Relaxed point defects in La2Hf2O7 (Fd-3m)

Each is one defect in a periodic cell, named by the atoms that it adds and removes. Nearby atoms may have rearranged, and its site needn't be the most stable one. Unless it was free, the lattice is the bulk crystal's, which may come from another functional.

One interstitial Na atom (Hf16La16NaO56, charge -1), loosely relaxed in r2SCAN:
89
Lattice="0 10.7741 0 -10.7741 0 0 0 0 10.7741" pbc="T T T"
La -0.093 0.041 0.028
La -5.347 5.29 0.026
O -6.739 9.419 0.802
O -1.4 3.994 1.073
O -1.947 1.273 1.221
O -4.124 3.436 1.212
O -9.431 1.347 1.345
O -6.29 1.314 1.323
O -4.042 6.733 1.341
O -7.236 6.752 1.333
O -9.408 8.927 1.332
O -4.07 9.873 1.322
O -9.467 4.539 1.366
O -0.848 6.697 1.367
O -6.767 4.044 1.813
O -1.343 9.396 1.813
Hf -5.476 2.685 2.645
La -5.443 8.066 2.63
La -8.096 10.721 2.63
Hf -2.701 10.692 2.646
Na -2.632 2.781 2.651
Hf -8.077 5.43 2.664
Hf -10.73 8.087 2.663
La -10.524 2.82 2.768
La -2.566 5.652 2.771
O -4.097 1.291 3.415
O -9.395 6.767 3.541
O -1.376 0.892 3.986
O -6.754 1.846 4.038
O -4.495 4.011 3.981
O -1.323 4.069 4.035
O -6.682 6.219 4
O -6.733 9.429 4.021
O -3.54 9.41 4.038
O -9.941 9.481 4
O -8.884 4.073 4.054
O -1.312 7.282 4.055
O -9.437 1.403 4.543
O -3.984 6.726 4.543
La -5.346 0.037 5.293
Hf -0.035 0.062 5.365
Hf -8.08 2.711 5.448
La -10.737 5.42 5.426
Hf -5.324 5.351 5.363
La -8.045 8.115 5.435
Hf -2.677 8.084 5.448
La -2.606 2.776 5.545
O -6.686 4.027 6.227
O -1.36 9.475 6.228
O -7.235 1.344 6.729
O -4.044 1.342 6.69
O -0.858 1.421 6.715
O -3.965 4.526 6.711
O -6.195 6.728 6.691
O -9.394 6.769 6.741
O -4.041 8.927 6.73
O -9.432 9.964 6.692
O -9.418 3.594 6.763
O -1.793 6.742 6.761
O -1.293 4.092 7.043
O -6.76 9.401 7.238
Hf -8.119 0.007 8.068
La -5.409 2.67 8.064
La -8.067 5.404 8.112
Hf -5.38 8.041 8.067
La -10.76 8.094 8.114
La -2.717 10.753 8.064
Hf -0.085 2.819 8.204
Hf -2.568 5.301 8.201
O -9.441 1.377 8.93
O -4.011 6.718 8.928
O -6.747 0.842 9.411
O -1.349 1.629 9.371
O -6.728 4.029 9.42
O -3.759 4.038 9.367
O -1.346 6.443 9.449
O -6.752 7.215 9.39
O -8.945 9.409 9.391
O -4.544 9.411 9.411
O -1.357 9.436 9.42
O -9.716 4.04 9.451
O -4.038 1.346 9.821
O -9.457 6.704 9.908
Hf -2.594 2.796 10.553
Hf -5.37 0.015 10.735
La -8.084 2.642 10.697
Hf -0.145 5.243 10.681
Hf -8.108 8.052 10.718
La -2.742 8.075 10.689

One interstitial Na atom (Hf32La32NaO112, charge +1), relaxed in r2SCAN:
177
Lattice="-10.7741 0 10.7741 0 10.7741 10.7741 -10.7741 10.7741 0" pbc="T T T"
Hf -2.7 2.703 0.006
La -5.389 5.385 0.006
Hf -8.071 8.075 0.007
O -1.832 1.358 1.355
O -4.049 3.535 1.356
O -7.24 6.725 1.356
O -9.416 8.943 1.355
La -2.698 5.385 2.694
Hf -10.747 8.11 2.701
La -5.39 8.075 2.695
Hf -13.439 10.801 2.701
La -8.097 10.757 2.715
La -10.792 13.452 2.713
O -4.041 1.341 3.55
O -9.433 6.734 3.55
O -1.371 4.033 4.048
O -6.742 9.403 4.049
O -4.546 4.029 4.051
O -6.745 6.227 4.051
O -9.921 9.426 4.054
O -12.122 11.627 4.053
O -4.05 6.724 4.546
O -9.445 12.105 4.563
Hf -8.082 2.692 5.388
La -2.728 2.695 5.386
Hf -5.394 5.38 5.397
La -8.079 8.045 5.387
Hf -2.7 8.074 5.377
Hf -10.791 10.757 5.413
La -5.408 10.755 5.405
Hf -8.103 13.445 5.41
La -10.792 16.141 5.404
O -12.146 9.402 6.223
O -6.742 4.031 6.251
O -7.229 1.342 6.739
O -9.433 3.546 6.739
O -4.041 4.531 6.74
O -12.636 6.713 6.713
O -9.439 6.721 6.743
O -6.243 6.733 6.74
O -1.833 6.726 6.723
O -14.835 8.913 6.713
O -4.048 8.942 6.723
O -14.827 12.11 6.744
O -9.455 9.904 6.761
O -11.645 12.095 6.76
O -7.256 12.104 6.751
O -9.445 14.293 6.751
O -6.746 9.427 7.227
O -12.122 14.802 7.227
Hf -13.463 5.385 8.095
La -8.118 5.356 8.086
Hf -16.163 8.086 8.095
La -10.776 8.082 8.081
Hf -5.395 8.109 8.054
La -13.467 10.774 8.082
Hf -8.106 10.757 8.098
La -16.193 13.431 8.087
Hf -10.791 13.443 8.098
La -5.406 13.452 8.099
La -8.097 16.142 8.099
Hf -13.439 16.153 8.054
O -9.436 1.338 8.936
O -14.807 6.741 8.932
O -4.028 6.747 8.898
O -9.454 12.094 8.951
O -9.926 4.041 9.427
O -6.734 4.041 9.431
O -12.111 6.249 9.417
O -6.704 7.228 9.437
O -15.299 9.437 9.418
O -12.121 9.428 9.427
O -4.529 9.428 9.427
O -1.332 9.442 9.413
O -17.507 11.621 9.427
O -6.746 11.627 9.428
O -14.32 14.844 9.436
O -9.921 14.802 9.428
O -12.119 17.018 9.426
O -8.916 9.402 9.453
O -12.145 12.632 9.453
O -6.742 14.807 9.451
O -9.406 6.713 9.943
O -14.836 12.142 9.943
O -4.048 12.132 9.913
O -9.417 17.501 9.913
La -5.296 5.479 10.533
La -2.663 8.114 10.742
Hf -5.395 10.801 10.745
Hf -10.748 16.154 10.745
La -10.752 0.022 10.756
Hf -10.788 5.385 10.769
Hf -8.066 8.044 10.811
La -13.469 8.079 10.776
Hf -16.163 10.76 10.769
La -10.774 10.775 10.771
La -18.831 13.491 10.835
Hf -13.505 13.483 10.812
La -8.08 13.47 10.808
O -12.14 4.052 11.625
O -17.496 9.408 11.625
O -6.704 9.418 11.627
O -12.13 14.844 11.627
O -9.465 4.513 12.127
O -14.815 6.734 12.121
O -11.625 6.741 12.113
O -9.406 8.913 12.142
O -14.808 9.923 12.114
O -4.027 9.958 12.108
O -20.199 12.123 12.135
O -17.037 12.084 12.127
O -12.636 12.142 12.142
O -9.437 12.111 12.133
O -6.243 12.115 12.121
O -9.433 15.306 12.122
O -14.805 17.519 12.11
O -11.591 17.521 12.108
O -7.193 6.693 12.163
O -14.855 14.355 12.163
O -12.112 9.437 12.605
O -6.745 14.803 12.627
O -12.12 20.202 12.61
O -17.591 14.731 12.738
La -5.295 8.322 13.377
Na -16.109 16.212 13.418
La -13.227 16.255 13.375
Hf -8.187 5.36 13.494
Hf -10.789 8.086 13.47
Hf -13.463 10.759 13.47
La -8.117 10.767 13.499
Hf -16.188 13.361 13.494
La -10.779 13.43 13.5
Hf -5.394 13.458 13.474
Hf -8.091 16.154 13.474
O -9.465 6.727 14.342
O -14.821 12.084 14.343
O -12.141 7.229 14.802
O -14.319 9.407 14.802
O -9.926 9.428 14.814
O -6.734 9.422 14.814
O -12.12 11.621 14.814
O -17.533 12.545 14.84
O -6.743 12.604 14.824
O -19.777 14.788 14.84
O -12.127 14.815 14.812
O -8.944 14.805 14.823
O -12.13 18.002 14.785
O -14.32 20.192 14.785
O -15.432 14.73 14.899
O -17.591 16.891 14.898
O -9.433 12.116 15.309
O -14.857 17.467 15.273
La -13.531 13.491 16.137
La -18.833 18.791 16.137
Hf -13.505 18.818 16.146
Hf -10.78 10.768 16.17
La -10.781 16.128 16.197
La -16.195 21.542 16.197
Hf -16.188 16.135 16.268
O -12.126 9.422 17.012
O -17.533 14.789 17.084
O -9.436 9.918 17.517
O -14.828 12.123 17.506
O -11.63 12.112 17.517
O -14.821 15.287 17.545
O -20.2 17.494 17.507
O -17.037 17.502 17.545
O -12.12 14.815 18.007
O -17.507 20.202 18.007
La -10.753 8.099 18.833
La -13.448 10.796 18.831
Hf -10.781 13.458 18.861
Hf -18.864 21.541 18.861
O -12.126 12.616 20.206
O -14.318 14.826 20.221
O -17.496 18.004 20.221
O -19.706 20.196 20.206

One interstitial S atom (Hf16La16O56S), loosely relaxed in r2SCAN:
89
Lattice="0 10.7741 0 -10.7741 0 0 0 0 10.7741" pbc="T T T"
La -2.654 8.119 0.02
O -1.54 4.291 0.412
O -6.732 9.455 0.815
O -4.149 3.638 1.244
O -9.278 1.384 1.339
O -6.2 1.354 1.313
O -7.262 6.744 1.331
O -4.011 6.737 1.344
O -9.453 8.946 1.324
O -4.036 9.98 1.333
O -9.501 4.556 1.38
O -0.774 6.709 1.355
O -1.162 0.984 1.704
S -2.421 2.1 1.847
O -6.793 4.027 1.876
O -1.524 9.216 1.988
La -2.645 5.291 2.58
Hf -5.437 2.663 2.693
Hf -8.092 5.415 2.69
La -5.38 8.018 2.728
Hf -0.006 8.076 2.712
La -8.03 10.751 2.659
La -10.544 2.736 2.826
Hf -2.767 10.628 2.816
O -9.418 6.749 3.599
O -4.284 1.205 3.76
O -6.872 1.897 3.957
O -4.51 4.004 3.989
O -6.716 6.256 4.005
O -6.732 9.404 4.043
O -9.916 9.457 4.038
O -8.91 4.086 4.071
O -1.276 4.083 4.088
O -1.316 7.209 4.071
O -3.652 9.334 4.06
O -1.552 0.725 4.271
O -4.026 6.704 4.49
O -9.516 1.401 4.56
La -2.752 2.647 5.261
Hf -8.097 2.712 5.396
Hf -5.364 5.389 5.352
La -0.015 5.454 5.387
Hf -2.693 8.04 5.373
La -8.105 8.1 5.39
La -5.401 10.736 5.442
Hf -0.032 10.758 5.429
O -6.719 4.031 6.209
O -1.347 9.381 6.262
O -3.992 4.598 6.643
O -7.248 1.347 6.703
O -4.03 1.368 6.746
O -9.444 3.565 6.741
O -6.204 6.736 6.712
O -1.845 6.716 6.69
O -9.426 6.768 6.745
O -4.035 8.917 6.725
O -9.419 9.926 6.739
O -0.801 1.33 6.811
O -6.74 9.426 7.263
O -1.376 4.047 7.432
La -5.464 2.712 7.993
Hf -2.709 5.472 8.03
Hf -8.072 0.009 8.071
La -2.685 0.009 8.08
Hf -10.754 2.718 8.094
La -8.09 5.416 8.074
Hf -5.373 8.089 8.075
La -0.012 8.11 8.079
O -9.417 1.35 8.96
O -4.027 6.793 8.959
O -3.82 4.154 9.264
O -6.733 0.88 9.403
O -9.838 4.063 9.429
O -6.738 4.086 9.394
O -1.319 6.396 9.352
O -6.727 7.252 9.424
O -8.903 9.452 9.421
O -4.517 9.457 9.411
O -1.344 1.842 9.483
O -1.314 9.488 9.457
O -4.063 1.393 9.799
O -9.401 6.779 9.847
Hf -2.812 2.906 10.403
La -10.609 0.024 10.691
Hf -5.37 0.023 10.739
Hf -10.759 5.45 10.702
La -5.427 5.466 10.738
La -8.036 2.75 10.765
Hf -8.074 8.104 10.764

One interstitial S atom (Hf16La16O56S, charge +2), loosely relaxed in r2SCAN:
89
Lattice="0 10.7741 0 -10.7741 0 0 0 0 10.7741" pbc="T T T"
La -8.142 2.625 0.011
Hf -2.8 2.834 0.028
La -5.376 5.289 0.042
Hf -0.005 5.413 0.016
Hf -7.808 7.755 0.001
S -8.863 10.297 0.004
La -0.628 0.283 0.166
O -6.499 9.168 0.73
O -1.412 4.145 0.88
O -9.235 9.141 1.114
O -4.042 6.74 1.337
O -0.804 6.859 1.298
O -3.99 9.976 1.35
O -6.242 1.283 1.383
O -4.131 3.625 1.369
O -9.478 4.554 1.392
O -7.118 6.582 1.383
O -9.632 1.389 1.459
O -2.058 1.542 1.509
O -6.823 3.958 1.865
O -1.339 9.549 1.941
Hf -5.44 2.69 2.712
La -0.057 2.825 2.732
Hf -8.107 5.346 2.744
La -5.367 8.146 2.663
Hf -2.773 0.047 2.811
La -2.779 5.4 2.752
Hf -0.09 8.101 2.76
La -8.14 0.198 2.883
O -9.391 6.834 3.426
O -4.127 1.348 3.649
O -6.813 1.917 4.041
O -4.567 4.052 4.039
O -1.346 7.279 4.037
O -9.924 9.501 3.999
O -6.761 9.469 4.015
O -1.392 0.881 4.122
O -9.007 4.097 4.1
O -1.408 4.111 4.108
O -6.767 6.221 4.069
O -3.595 9.428 4.072
O -9.445 1.392 4.633
O -4.025 6.73 4.551
Hf -0.025 0.025 5.427
La -2.726 2.715 5.431
Hf -8.108 2.781 5.415
Hf -5.395 5.399 5.395
La -8.05 8.051 5.357
Hf -2.716 8.087 5.405
La -5.383 10.772 5.384
La -0.04 5.377 5.48
O -1.352 9.422 6.246
O -6.755 4.079 6.281
O -7.166 1.399 6.676
O -4.039 4.545 6.738
O -9.427 6.753 6.744
O -6.226 6.773 6.709
O -1.826 6.75 6.732
O -4.03 8.951 6.73
O -4.062 1.345 6.759
O -0.882 1.337 6.8
O -9.444 3.588 6.772
O -9.432 9.916 6.784
O -1.344 4.056 7.231
O -6.711 9.447 7.187
Hf -7.991 0.11 7.924
Hf -5.356 8.094 8.045
La -0.041 8.096 8.049
La -2.732 10.741 8.045
La -5.379 2.707 8.113
Hf -0.005 2.7 8.112
La -8.091 5.341 8.074
Hf -2.696 5.403 8.067
O -9.395 1.341 8.843
O -3.982 6.794 8.886
O -6.687 0.862 9.369
O -3.621 4.11 9.438
O -1.333 6.242 9.414
O -6.641 7.05 9.383
O -4.513 9.448 9.384
O -1.341 9.435 9.424
O -1.402 1.998 9.494
O -9.931 4.032 9.472
O -6.787 3.986 9.475
O -8.535 9.383 9.48
O -9.377 6.746 9.938
O -4.023 1.37 9.96
La -2.714 8.02 10.704
Hf -5.361 10.762 10.771

One interstitial S atom (Hf16La16O56S, charge +4), loosely relaxed in r2SCAN:
89
Lattice="0 10.7741 0 -10.7741 0 0 0 0 10.7741" pbc="T T T"
Hf -2.701 2.778 0.014
La -5.359 5.368 0.002
Hf -0.09 5.39 0.013
La -2.682 8.049 0.001
Hf -5.034 0.08 0.078
La -0.216 0.136 0.134
La -8.217 2.904 0.135
Hf -8.167 7.721 0.077
O -6.872 9.559 0.484
O -1.371 4.06 0.904
O -6.204 1.295 1.294
O -4.083 3.566 1.342
O -0.877 6.773 1.34
O -9.383 8.892 1.291
O -1.988 1.35 1.35
O -9.439 4.677 1.352
O -7.161 6.732 1.424
O -4.062 6.751 1.362
O -4.044 9.849 1.424
O -9.56 1.476 1.476
O -6.807 4.022 1.88
O -1.334 9.495 1.882
Hf -5.416 2.698 2.698
La -2.726 5.413 2.724
Hf -0.008 8.104 2.696
Hf -2.702 0.016 2.778
La -0.083 2.776 2.776
Hf -8.101 5.391 2.778
La -8.219 0.139 2.904
La -5.32 8.01 2.863
O -4.084 1.344 3.566
O -9.427 6.772 3.565
O -6.804 1.878 4.024
O -4.586 4.048 4.047
O -1.359 7.278 4.047
O -9.957 9.495 4.022
O -6.765 9.451 4.004
O -1.372 0.906 4.06
O -8.998 4.059 4.058
O -1.416 4.103 4.103
O -6.75 6.259 4.083
O -3.574 9.439 4.084
O -4.058 6.746 4.533
O -9.438 1.354 4.678
La -5.359 0.003 5.37
Hf -0.088 0.015 5.389
La -2.727 2.723 5.412
Hf -8.101 2.779 5.39
Hf -5.401 5.404 5.401
La -0.039 5.417 5.415
La -8.093 8.043 5.371
Hf -2.715 8.088 5.401
O -6.75 4.085 6.257
O -1.397 9.439 6.256
O -7.161 1.425 6.731
O -4.061 1.365 6.75
O -4.059 4.539 6.744
O -1.855 6.744 6.744
O -9.456 6.751 6.748
O -9.51 9.848 6.731
O -0.876 1.341 6.773
O -9.427 3.564 6.772
O -6.245 6.759 6.757
O -4.071 8.93 6.756
O -6.777 9.466 7.214
O -1.359 4.047 7.277
Hf -8.167 0.08 7.723
La -2.679 0.003 8.047
La -5.319 2.866 8.007
La -8.096 5.37 8.042
La -0.181 8.008 8.004
Hf -0.008 2.698 8.104
Hf -2.716 5.402 8.087
Hf -5.409 8.097 8.095
O -9.381 1.292 8.896
O -4.07 6.757 8.929
O -3.572 4.084 9.438
O -1.397 6.259 9.437
O -1.335 1.879 9.491
O -9.956 4.023 9.493
O -6.764 4.003 9.45
O -6.776 7.204 9.465
O -4.521 9.465 9.465
O -1.309 9.452 9.454
O -6.872 0.48 9.562
O -8.559 9.556 9.559
O -4.043 1.425 9.844
O -9.512 6.733 9.842
S -7.84 10.527 10.529

One interstitial S atom (Hf16La16O56S, charge -1, atomic moments summing to 0.8 μB), loosely relaxed in r2SCAN:
89
Lattice="0 10.7741 0 -10.7741 0 0 0 0 10.7741" pbc="T T T"
La -8.029 2.759 0.026
Hf -8.071 8.1 0.001
La -2.64 8.131 0.03
O -1.378 4.125 0.593
O -6.725 9.446 0.843
O -4.312 3.935 1.159
O -6.186 1.355 1.323
O -9.462 4.557 1.347
O -7.255 6.721 1.325
O -0.801 6.711 1.341
O -4.004 6.815 1.349
O -9.448 8.938 1.327
O -4.031 9.968 1.336
O -1.302 1.026 1.379
O -9.293 1.382 1.353
O -6.848 3.967 1.922
O -1.467 9.257 1.949
S -2.864 2.337 2.151
La -2.701 5.323 2.607
La -8.024 0.014 2.703
La -10.739 2.654 2.716
Hf -5.413 2.681 2.688
Hf -8.103 5.385 2.698
La -5.357 8.076 2.729
Hf 0 8.061 2.708
Hf -2.699 10.694 2.738
O -9.415 6.746 3.581
O -4.309 1.142 3.904
O -6.852 1.9 3.949
O -4.561 4.019 4.026
O -6.729 6.253 4.021
O -3.558 9.334 4.011
O -9.905 9.43 4.039
O -8.958 4.067 4.057
O -1.302 4.081 4.077
O -1.321 7.204 4.059
O -6.735 9.408 4.062
O -1.428 0.757 4.152
O -9.481 1.37 4.523
O -4.031 6.711 4.517
La -2.779 2.619 5.248
Hf -8.099 2.709 5.359
Hf -5.384 5.392 5.369
La -0.014 5.393 5.391
La -8.113 8.073 5.37
Hf -2.679 8.059 5.364
Hf -0.001 10.757 5.41
La -5.397 10.717 5.49
O -6.731 4.034 6.219
O -1.342 9.406 6.25
O -7.244 1.344 6.697
O -9.419 3.564 6.729
O -4.024 4.571 6.685
O -6.226 6.738 6.721
O -1.832 6.738 6.712
O -9.425 6.751 6.733
O -4.039 8.917 6.712
O -9.413 9.916 6.739
O -0.797 1.334 6.763
O -4.016 1.366 6.795
O -1.317 4.076 7.282
O -6.739 9.423 7.274
La -5.406 2.733 8.035
Hf -2.678 5.425 8.028
Hf -8.066 0.019 8.076
La -2.647 0.033 8.096
Hf -10.755 2.722 8.062
La -8.096 5.399 8.056
Hf -5.371 8.091 8.073
La 0 8.083 8.066
O -9.421 1.354 8.932
O -4.039 6.746 8.918
O -3.62 4.064 9.303
O -6.713 0.877 9.404
O -1.368 1.884 9.385
O -9.848 4.064 9.404
O -6.727 4.09 9.396
O -1.332 6.307 9.386
O -6.735 7.289 9.411
O -8.888 9.444 9.42
O -4.506 9.442 9.416
O -1.296 9.458 9.433
O -4.026 1.365 9.89
O -9.404 6.771 9.862
Hf -2.73 2.819 10.569
La -10.618 0.011 10.713
Hf -5.369 0.009 10.747
Hf -10.746 5.423 10.722
La -5.409 5.531 10.71

One interstitial S atom (Hf16La16O56S, charge +1, atomic moments summing to 0.8 μB), loosely relaxed in r2SCAN:
89
Lattice="0 10.7741 0 -10.7741 0 0 0 0 10.7741" pbc="T T T"
La -8.142 2.734 0.036
Hf -2.767 2.819 0.031
La -5.391 5.356 0.021
Hf -0.018 5.44 0.018
Hf -7.946 7.893 0.114
La -0.624 0.2 0.21
O -1.387 4.123 0.88
O -6.566 9.27 0.861
O -6.224 1.329 1.326
O -4.122 3.623 1.348
O -4.057 6.742 1.349
O -0.891 6.804 1.342
O -3.962 9.968 1.334
O -9.608 1.405 1.408
O -9.458 4.596 1.37
O -7.131 6.617 1.381
O -9.303 8.702 1.447
O -2.031 1.519 1.518
O -6.821 3.987 1.871
O -1.329 9.528 1.978
La -8.145 0.041 2.744
Hf -5.441 2.695 2.697
Hf -8.109 5.374 2.748
La -2.725 5.429 2.729
La -5.378 8.108 2.697
Hf -0.01 8.086 2.732
Hf -2.769 0.033 2.82
La -0.038 2.779 2.76
O -4.122 1.349 3.631
O -9.455 6.722 3.603
O -6.825 1.874 3.984
O -8.982 4.047 4.048
O -4.579 4.047 4.043
O -6.771 9.461 4.018
O -1.393 0.879 4.127
O -1.398 4.091 4.089
O -6.76 6.25 4.062
O -1.369 7.233 4.059
O -3.606 9.427 4.08
O -9.932 9.458 4.073
O -9.454 1.367 4.605
O -4.047 6.734 4.555
La -5.386 0.014 5.36
Hf -0.02 0.021 5.437
Hf -8.109 2.748 5.376
La -2.72 2.724 5.422
Hf -5.406 5.391 5.392
La -0.027 5.416 5.419
La -8.082 8.074 5.381
Hf -2.708 8.072 5.401
O -6.759 4.063 6.253
O -1.358 9.423 6.251
O -7.125 1.381 6.614
O -4.053 1.352 6.744
O -9.455 3.605 6.723
O -4.046 4.554 6.733
O -6.254 6.739 6.739
O -0.891 1.343 6.805
O -9.439 6.76 6.761
O -1.829 6.76 6.759
O -4.03 8.924 6.756
O -9.43 9.922 6.801
O -6.706 9.432 7.125
O -1.365 4.059 7.232
Hf -7.944 0.116 7.889
La -2.74 10.728 8.025
La -5.383 2.705 8.099
Hf -0.007 2.732 8.09
La -8.079 5.384 8.08
Hf -2.708 5.399 8.069
Hf -5.401 8.078 8.073
La -0.056 8.079 8.068
O -9.291 1.456 8.699
O -4.03 6.76 8.911
O -6.563 0.86 9.268
O -3.604 4.08 9.427
O -1.359 6.251 9.423
O -6.707 7.137 9.431
O -4.533 9.414 9.414
O -1.374 9.421 9.423
O -1.33 1.971 9.526
O -6.771 4.017 9.463
O -9.935 4.074 9.458
O -8.442 9.476 9.473
O -9.428 6.799 9.916
O -3.961 1.334 9.965
S -8.791 10.615 10.614
La -2.751 8.013 10.717
Hf -5.345 10.771 10.771

One interstitial S atom (Hf16La16O56S, charge +3, atomic moments summing to 0.8 μB), loosely relaxed in r2SCAN:
89
Lattice="0 10.7741 0 -10.7741 0 0 0 0 10.7741" pbc="T T T"
Hf -2.683 2.779 0.023
Hf -0.083 5.398 0.014
La -2.717 8.075 0.011
La -8.192 2.865 0.108
Hf -8.158 7.719 0.07
La -0.238 0.14 0.154
O -6.895 9.563 0.543
O -1.358 4.068 0.912
O -6.226 1.341 1.258
O -4.073 3.566 1.344
O -9.414 4.705 1.326
O -9.411 8.786 1.325
O -1.949 1.377 1.389
O -7.148 6.735 1.42
O -4.062 6.75 1.364
O -0.895 6.764 1.353
O -4.097 9.91 1.379
O -9.561 1.489 1.481
O -6.795 4.04 1.88
O -1.357 9.486 1.878
Hf -5.426 2.697 2.681
La -2.724 5.416 2.727
Hf -0.024 8.086 2.713
Hf -2.745 0.011 2.756
La -0.106 2.74 2.796
Hf -8.104 5.397 2.773
La -5.332 8.017 2.836
La -8.241 0.14 2.932
O -4.109 1.336 3.569
O -9.443 6.763 3.587
O -6.834 1.884 3.982
O -4.592 4.04 4.047
O -9.009 4.066 4.047
O -9.958 9.487 4.044
O -6.772 9.452 4.003
O -1.396 0.871 4.083
O -1.428 4.094 4.11
O -6.753 6.265 4.087
O -1.372 7.252 4.059
O -3.581 9.422 4.069
O -4.067 6.743 4.538
O -9.477 1.377 4.643
Hf -0.068 0.009 5.432
La -2.752 2.728 5.439
Hf -8.112 2.78 5.371
Hf -5.402 5.385 5.408
La -0.04 5.414 5.408
La -8.1 8.07 5.407
Hf -2.719 8.076 5.402
La -5.354 10.772 5.363
O -6.763 4.071 6.253
O -1.384 9.421 6.261
O -7.176 1.395 6.63
O -4.059 4.529 6.744
O -4.063 8.929 6.748
O -4.063 1.343 6.751
O -0.879 1.337 6.795
O -9.43 3.566 6.761
O -9.458 6.747 6.754
O -6.247 6.737 6.764
O -1.859 6.741 6.752
O -9.467 9.908 6.785
O -6.764 9.425 7.167
O -1.359 4.04 7.278
Hf -8.036 0.119 7.83
La -8.079 5.366 8.038
La -0.159 8.019 8.023
La -2.674 10.77 8.041
Hf -10.765 2.697 8.114
La -5.377 2.739 8.064
Hf -2.725 5.384 8.089
Hf -5.406 8.092 8.091
O -9.346 1.339 8.916
O -4.08 6.736 8.926
O -6.539 0.714 9.226
O -1.4 6.263 9.438
O -4.483 9.427 9.449
O -1.29 1.887 9.523
O -9.956 4.041 9.48
O -6.761 4.031 9.453
O -3.568 4.071 9.45
O -6.771 7.216 9.458
O -1.31 9.457 9.464
O -8.613 9.566 9.589
O -9.508 6.739 9.83
O -3.942 1.395 9.859
Hf -5.142 0.12 10.72
S -7.991 10.496 10.69
La -5.35 5.369 10.769
